Relaxed point defects in Er4Zr3O12 (P-1)

Each is one defect in a periodic cell, named by the atoms that it adds and removes. Nearby atoms may have rearranged, and its site needn't be the most stable one. Unless it was free, the lattice is the bulk crystal's, which may come from another functional.

Re in place of one Zr atom (Er16O48ReZr11, charge +2, atomic moments summing to 1 μB), loosely relaxed in HSE06:
76
Lattice="7.3194 -6.2343 0.0047 7.2576 1.2885 -6.2786 10.5214 4.9459 6.2742" pbc="T T T"
O 14.071 -3.31 -5.505
Er 11.67 -3.222 -5.443
O 10.111 -1.557 -5.174
O 7.593 0.423 -4.513
Zr 8.304 -1.637 -4.202
Zr 14.615 -1.571 -4.191
Er 11.39 -0.048 -3.837
O 12.509 -1.961 -3.69
O 11.355 -4.347 -3.598
O 10.326 1.889 -3.56
O 8.347 -3.054 -2.683
O 14.652 -3 -2.671
O 9.454 -0.622 -2.745
O 15.755 -0.607 -2.738
O 13.6 3.239 -2.65
Er 9.509 -4.884 -2.453
Er 14.678 1.346 -2.44
Er 8.445 1.368 -2.445
Zr 12.573 -3.335 -2.088
Zr 11.504 2.896 -2.068
O 6.01 0.916 -1.969
O 12.265 0.924 -1.934
O 18.556 0.912 -1.939
O 10.735 -3.452 -1.138
O 9.679 2.816 -1.126
O 15.959 2.843 -1.115
Er 14.365 4.518 -0.875
Er 9.163 -1.699 -0.832
Er 15.43 -1.694 -0.836
O 13.16 -1.857 -0.746
O 19.426 -1.84 -0.721
O 6.9 -1.936 -0.636
O 8.235 0.479 -0.393
O 14.517 0.503 -0.378
O 20.824 0.475 -0.356
O 1.819 0.518 -0.3
Re 7.321 -6.233 0.004
Zr 6.279 0.004 0.001
Zr 12.55 0.001 0
Zr 18.821 -0.002 -0.002
O 23.281 -0.515 0.299
O 4.276 -0.473 0.354
O 10.583 -0.501 0.377
O 16.865 -0.477 0.392
O 18.2 1.937 0.635
O 5.674 1.842 0.719
O 11.94 1.859 0.744
Er 9.67 1.696 0.835
Er 15.936 1.7 0.832
Er 10.735 -4.516 0.874
O 9.141 -2.841 1.114
O 15.421 -2.814 1.125
O 14.366 3.454 1.138
O 6.543 -0.911 1.938
O 12.836 -0.923 1.933
O 19.091 -0.914 1.969
Zr 13.597 -2.895 2.067
Zr 12.527 3.337 2.087
Er 16.655 -1.366 2.444
Er 10.421 -1.345 2.439
Er 15.592 4.887 2.452
O 11.5 -3.237 2.649
O 9.345 0.609 2.737
O 15.646 0.624 2.745
O 10.448 3.002 2.67
O 16.753 3.056 2.682
O 14.774 -1.887 3.558
O 13.745 4.349 3.597
O 12.59 1.963 3.689
Er 13.71 0.05 3.836
Zr 10.485 1.573 4.191
Zr 16.797 1.639 4.201
O 17.507 -0.422 4.511
O 14.989 1.559 5.173
Er 13.431 3.222 5.442
O 11.029 3.312 5.504

Re in place of one Zr atom (Er16O48ReZr11, charge +1, atomic moments summing to 2 μB), relaxed in HSE06:
76
Lattice="7.3194 -6.2343 0.0047 7.2576 1.2885 -6.2786 10.5214 4.9459 6.2742" pbc="T T T"
O 14.04 -3.216 -5.554
Er 11.704 -3.239 -5.449
O 10.12 -1.553 -5.167
O 7.556 0.389 -4.436
Zr 8.298 -1.614 -4.218
Zr 14.603 -1.6 -4.207
Er 11.383 -0.052 -3.841
O 12.502 -1.954 -3.673
O 11.362 -4.346 -3.591
O 10.324 1.893 -3.56
O 8.361 -3.023 -2.672
O 14.649 -3.004 -2.666
O 9.474 -0.614 -2.737
O 15.758 -0.613 -2.734
O 13.605 3.232 -2.656
Er 8.434 1.355 -2.459
Er 9.476 -4.885 -2.447
Er 14.689 1.34 -2.443
Zr 12.559 -3.34 -2.087
Zr 11.506 2.897 -2.07
O 5.997 0.921 -1.951
O 12.266 0.924 -1.934
O 18.55 0.923 -1.933
O 10.733 -3.44 -1.135
O 9.685 2.822 -1.126
O 15.958 2.832 -1.113
Er 14.381 4.525 -0.864
Er 9.156 -1.697 -0.843
Er 15.429 -1.698 -0.837
O 6.895 -1.895 -0.673
O 13.159 -1.854 -0.744
O 19.438 -1.847 -0.726
O 8.234 0.492 -0.391
O 14.518 0.499 -0.378
O 20.82 0.478 -0.362
O 1.841 0.53 -0.319
Re 0.002 0.001 -0.001
Zr 6.275 0.005 0.002
Zr 12.55 0.001 -0.001
Zr 18.825 -0.003 -0.002
O 23.258 -0.525 0.32
O 4.279 -0.476 0.359
O 10.582 -0.498 0.377
O 16.867 -0.491 0.389
O 5.662 1.848 0.726
O 11.94 1.857 0.741
O 18.204 1.896 0.674
Er 9.67 1.7 0.836
Er 15.943 1.698 0.843
Er 10.719 -4.523 0.864
O 9.143 -2.83 1.113
O 15.415 -2.821 1.125
O 14.368 3.442 1.135
O 6.549 -0.921 1.933
O 12.834 -0.924 1.933
O 19.103 -0.919 1.95
Zr 13.595 -2.896 2.07
Zr 12.541 3.341 2.084
Er 10.411 -1.339 2.442
Er 15.623 4.889 2.446
Er 16.666 -1.353 2.457
O 11.496 -3.23 2.656
O 9.341 0.614 2.734
O 15.626 0.615 2.737
O 10.451 3.006 2.664
O 16.739 3.025 2.672
O 14.777 -1.891 3.56
O 13.738 4.348 3.591
O 12.598 1.956 3.67
Er 13.715 0.054 3.838
Zr 10.497 1.602 4.205
Zr 16.804 1.615 4.217
O 17.545 -0.389 4.433
O 14.979 1.555 5.166
Er 13.398 3.236 5.447
O 11.06 3.218 5.552

Re in place of one Zr atom (Er16O48ReZr11, atomic moments summing to 3 μB), loosely relaxed in HSE06:
76
Lattice="7.3194 -6.2343 0.0047 7.2576 1.2885 -6.2786 10.5214 4.9459 6.2742" pbc="T T T"
O 13.986 -3.138 -5.545
Er 11.719 -3.262 -5.444
O 10.116 -1.541 -5.162
O 7.542 0.376 -4.417
Zr 8.295 -1.607 -4.228
Zr 14.583 -1.621 -4.226
Er 11.377 -0.055 -3.844
O 11.356 -4.336 -3.561
O 12.483 -1.941 -3.634
O 10.319 1.897 -3.561
O 8.368 -3.013 -2.67
O 14.644 -3.004 -2.664
O 9.474 -0.607 -2.732
O 15.763 -0.614 -2.726
O 13.605 3.227 -2.666
Er 8.426 1.352 -2.463
Er 9.466 -4.898 -2.429
Er 14.702 1.34 -2.446
Zr 12.552 -3.339 -2.079
Zr 11.51 2.899 -2.072
O 5.999 0.924 -1.945
O 12.264 0.923 -1.934
O 18.542 0.928 -1.929
O 10.733 -3.416 -1.123
O 9.689 2.828 -1.127
O 15.956 2.824 -1.117
Er 9.154 -1.698 -0.846
Er 15.428 -1.7 -0.842
Er 14.403 4.54 -0.846
O 6.9 -1.871 -0.695
O 13.163 -1.854 -0.73
O 19.447 -1.852 -0.724
O 1.931 0.487 -0.373
O 8.238 0.502 -0.389
O 14.516 0.497 -0.377
O 20.795 0.493 -0.371
Re 7.32 -6.233 0.004
Zr 6.278 0.007 0.004
Zr 12.55 0.001 -0.001
Zr 18.823 -0.005 -0.005
O 4.306 -0.491 0.369
O 10.584 -0.495 0.376
O 16.862 -0.501 0.388
O 23.169 -0.485 0.372
O 5.653 1.853 0.723
O 11.936 1.857 0.728
O 18.2 1.871 0.696
Er 10.697 -4.538 0.845
Er 9.672 1.702 0.84
Er 15.946 1.699 0.846
O 9.144 -2.823 1.116
O 15.411 -2.826 1.126
O 14.368 3.418 1.122
O 6.557 -0.926 1.928
O 12.836 -0.923 1.933
O 19.101 -0.922 1.944
Zr 13.59 -2.899 2.071
Zr 12.548 3.341 2.076
Er 10.397 -1.339 2.445
Er 15.634 4.901 2.428
Er 16.675 -1.351 2.461
O 11.495 -3.225 2.666
O 9.337 0.616 2.726
O 15.627 0.609 2.732
O 10.456 3.006 2.662
O 16.732 3.016 2.67
O 14.782 -1.895 3.56
O 12.616 1.943 3.632
O 13.743 4.338 3.56
Er 13.723 0.057 3.843
Zr 10.517 1.623 4.225
Zr 16.806 1.609 4.227
O 17.559 -0.374 4.415
O 14.984 1.543 5.161
Er 13.381 3.263 5.443
O 11.113 3.14 5.544

Re in place of one Zr atom (Er16O48ReZr11, charge -1, atomic moments summing to 2 μB), loosely relaxed in HSE06:
76
Lattice="7.3194 -6.2343 0.0047 7.2576 1.2885 -6.2786 10.5214 4.9459 6.2742" pbc="T T T"
O 13.931 -3.019 -5.639
Er 11.721 -3.266 -5.443
O 10.137 -1.537 -5.152
O 7.511 0.312 -4.352
Zr 8.298 -1.607 -4.247
Zr 14.562 -1.641 -4.249
Er 11.379 -0.058 -3.842
O 12.479 -1.936 -3.614
O 10.32 1.897 -3.562
O 11.359 -4.33 -3.545
O 8.381 -2.982 -2.659
O 14.637 -3.015 -2.68
O 9.497 -0.597 -2.729
O 15.772 -0.616 -2.719
O 13.612 3.217 -2.68
Er 8.417 1.339 -2.489
Er 9.443 -4.893 -2.443
Er 14.718 1.334 -2.447
Zr 12.538 -3.338 -2.07
Zr 11.516 2.904 -2.074
O 5.987 0.933 -1.932
O 12.271 0.926 -1.932
O 18.537 0.931 -1.921
O 10.725 -3.407 -1.115
O 9.699 2.839 -1.127
O 15.962 2.818 -1.109
Er 9.152 -1.687 -0.862
Er 15.431 -1.706 -0.848
Er 14.436 4.555 -0.833
O 13.168 -1.852 -0.724
O 19.474 -1.868 -0.715
O 6.897 -1.815 -0.736
O 1.96 0.464 -0.429
O 8.236 0.525 -0.392
O 14.517 0.491 -0.374
O 20.79 0.493 -0.378
Re 0.001 0.001 0
Zr 6.276 0.02 0.007
Zr 12.55 0 -0.001
Zr 18.824 -0.018 -0.008
O 4.31 -0.491 0.377
O 10.583 -0.49 0.373
O 16.863 -0.524 0.39
O 23.141 -0.462 0.428
O 18.203 1.817 0.736
O 5.626 1.869 0.715
O 11.932 1.854 0.723
Er 10.663 -4.553 0.834
Er 9.668 1.708 0.846
Er 15.95 1.689 0.86
O 9.138 -2.816 1.107
O 15.401 -2.838 1.126
O 14.375 3.407 1.114
O 6.563 -0.929 1.92
O 12.829 -0.923 1.931
O 19.112 -0.932 1.931
Zr 13.583 -2.901 2.073
Zr 12.562 3.341 2.069
Er 10.383 -1.334 2.446
Er 15.655 4.894 2.439
Er 16.683 -1.336 2.488
O 11.489 -3.215 2.679
O 9.328 0.618 2.717
O 15.602 0.599 2.727
O 10.463 3.016 2.679
O 16.719 2.986 2.658
O 13.742 4.332 3.545
O 14.781 -1.896 3.561
O 12.622 1.938 3.612
Er 13.721 0.06 3.843
Zr 10.539 1.642 4.249
Zr 16.802 1.607 4.244
O 17.589 -0.31 4.352
O 14.964 1.54 5.151
Er 13.377 3.266 5.442
O 11.169 3.02 5.639

Re in place of one Zr atom (Er16O48ReZr11, charge -2, atomic moments summing to 1.1 μB), loosely relaxed in HSE06:
76
Lattice="7.3194 -6.2343 0.0047 7.2576 1.2885 -6.2786 10.5214 4.9459 6.2742" pbc="T T T"
Re 14.615 -4.766 -6.105
Er 11.724 -3.281 -5.459
O 10.137 -1.545 -5.132
Zr 14.63 -1.842 -4.256
O 7.52 0.273 -4.285
Zr 8.29 -1.636 -4.203
Er 11.444 -0.093 -3.848
O 12.555 -2.01 -3.654
O 11.337 -4.326 -3.537
O 10.384 1.873 -3.536
O 9.55 -0.612 -2.709
O 15.788 -0.647 -2.716
O 13.627 3.204 -2.678
O 8.38 -3.006 -2.63
O 14.664 -3.022 -2.562
Er 8.445 1.331 -2.522
Er 14.71 1.291 -2.462
Er 9.444 -4.901 -2.43
Zr 11.538 2.892 -2.057
Zr 12.529 -3.364 -2.047
O 12.31 0.907 -1.924
O 18.526 0.935 -1.911
O 5.961 0.951 -1.922
O 10.726 -3.389 -1.101
O 15.949 2.818 -1.092
O 9.733 2.85 -1.108
O 6.897 -1.682 -0.897
Er 9.148 -1.665 -0.855
Er 15.422 -1.704 -0.827
Er 14.447 4.558 -0.809
O 19.489 -1.854 -0.719
O 13.148 -1.836 -0.721
O 2.03 0.487 -0.435
O 14.531 0.48 -0.361
O 20.778 0.5 -0.381
O 8.247 0.566 -0.383
Zr 6.29 0.015 0.036
Zr 12.559 0.001 0.011
Zr 18.821 -0.017 -0.012
O 6.594 -4.029 0.276
O 4.321 -0.509 0.4
O 10.583 -0.462 0.387
O 16.867 -0.517 0.411
O 23.123 -0.43 0.432
O 18.211 1.838 0.709
O 5.615 1.888 0.726
O 11.943 1.865 0.735
Er 10.629 -4.568 0.845
Er 9.676 1.712 0.858
Er 15.961 1.696 0.892
O 9.17 -2.783 1.108
O 15.402 -2.831 1.142
O 14.373 3.405 1.125
O 6.585 -0.957 1.894
O 12.831 -0.921 1.941
O 19.113 -0.94 1.93
Zr 13.578 -2.906 2.086
Zr 12.567 3.347 2.091
Er 15.693 4.907 2.447
Er 10.38 -1.322 2.457
Er 16.686 -1.326 2.513
O 16.714 2.961 2.649
O 11.492 -3.205 2.718
O 9.324 0.623 2.738
O 10.447 3.016 2.7
O 15.604 0.588 2.756
O 14.777 -1.899 3.58
O 12.591 1.946 3.642
O 13.746 4.32 3.553
Er 13.707 0.07 3.853
Zr 16.794 1.568 4.344
Zr 10.531 1.678 4.299
O 17.605 -0.364 4.37
O 14.895 1.545 5.131
Er 13.342 3.29 5.472
O 11.115 3.119 5.666

Re in place of one Zr atom (Er16O48ReZr11, charge -3), loosely relaxed in HSE06:
76
Lattice="7.3194 -6.2343 0.0047 7.2576 1.2885 -6.2786 10.5214 4.9459 6.2742" pbc="T T T"
Re 14.588 -4.662 -5.962
Er 11.855 -3.359 -5.491
O 10.135 -1.52 -5.136
Zr 14.678 -1.986 -4.266
Zr 8.306 -1.63 -4.209
O 7.496 0.245 -4.248
Er 11.471 -0.104 -3.872
O 12.596 -2.014 -3.685
O 11.316 -4.319 -3.558
O 10.407 1.869 -3.538
O 15.788 -0.67 -2.719
O 9.573 -0.615 -2.707
O 13.628 3.195 -2.673
O 8.381 -2.995 -2.639
Er 8.455 1.331 -2.554
O 14.667 -3.043 -2.48
Er 14.706 1.268 -2.483
Er 9.433 -4.89 -2.435
Zr 12.522 -3.367 -2.078
Zr 11.541 2.884 -2.053
O 12.31 0.899 -1.919
O 18.529 0.938 -1.901
O 5.921 0.955 -1.917
O 10.722 -3.376 -1.116
O 15.946 2.803 -1.091
O 9.747 2.851 -1.101
O 6.88 -1.622 -0.968
Er 9.132 -1.659 -0.858
Er 15.412 -1.704 -0.82
Er 14.446 4.54 -0.8
O 19.493 -1.859 -0.709
O 13.125 -1.827 -0.732
O 18.354 4.413 -0.599
O 2.013 0.525 -0.458
O 14.527 0.469 -0.361
O 20.792 0.492 -0.376
O 8.242 0.582 -0.393
Zr 6.282 0.029 0.035
Zr 12.551 -0.005 0.007
Zr 18.835 -0.014 -0.006
O 6.675 -3.909 0.195
O 4.306 -0.498 0.386
O 10.573 -0.455 0.385
O 16.876 -0.516 0.414
O 23.115 -0.513 0.447
O 18.219 1.837 0.706
O 5.602 1.905 0.73
O 11.934 1.862 0.746
Er 10.601 -4.568 0.83
Er 9.67 1.71 0.86
Er 15.959 1.686 0.888
O 9.198 -2.765 1.106
O 15.394 -2.833 1.147
O 14.357 3.372 1.132
O 6.562 -0.889 1.885
O 12.826 -0.925 1.944
O 19.113 -0.945 1.929
Zr 13.568 -2.912 2.095
Zr 12.567 3.345 2.102
Er 10.372 -1.326 2.458
Er 16.684 -1.322 2.524
Er 15.702 4.9 2.463
O 16.705 2.939 2.63
O 11.494 -3.198 2.741
O 9.323 0.618 2.74
O 15.581 0.579 2.743
O 10.443 3.016 2.714
O 14.775 -1.904 3.591
O 13.74 4.322 3.559
O 12.589 1.949 3.657
Er 13.708 0.071 3.865
O 17.596 -0.356 4.345
Zr 16.795 1.58 4.326
Zr 10.532 1.688 4.32
O 14.903 1.531 5.129
Er 13.311 3.315 5.49
